Relaxed crystal structures

Cs4RhSbCl12 (P4/mmm), relaxed in r2SCAN+rVV10:
{"group": "P4/mmm", "cell": {"a": 7.203, "c": 10.158}, "sites": [["Cs", "4i", 0, 0.5, 0.229], ["Rh", "1a", 0, 0, 0], ["Sb", "1d", 0.5, 0.5, 0.5], ["Cl", "2g", 0, 0, 0.2332], ["Cl", "2h", 0.5, 0.5, 0.2635], ["Cl", "4j", 0.232, 0.232, 0], ["Cl", "4k", 0.264, 0.264, 0.5]]}

Cs4IrSbCl12 (P4/mmm), relaxed in r2SCAN+rVV10:
{"group": "P4/mmm", "cell": {"a": 7.157, "c": 10.28}, "sites": [["Cs", "4i", 0, 0.5, 0.2348], ["Ir", "1a", 0, 0, 0], ["Sb", "1d", 0.5, 0.5, 0.5], ["Cl", "2g", 0, 0, 0.23], ["Cl", "2h", 0.5, 0.5, 0.262], ["Cl", "4j", 0.2324, 0.2324, 0], ["Cl", "4k", 0.2588, 0.2588, 0.5]]}

Rb4BiSbCl12 (R-3m), relaxed in r2SCAN+rVV10:
{"group": "R-3m", "cell": {"a": 7.25, "c": 34.844}, "sites": [["Rb", "6c", 0, 0, 0.1182], ["Rb", "6c", 0, 0, 0.3661], ["Bi", "3a", 0, 0, 0], ["Sb", "3b", 0, 0, 0.5], ["Cl", "18h", -0.1715, 0.1715, 0.046], ["Cl", "18h", -0.1561, 0.1561, 0.5399]]}
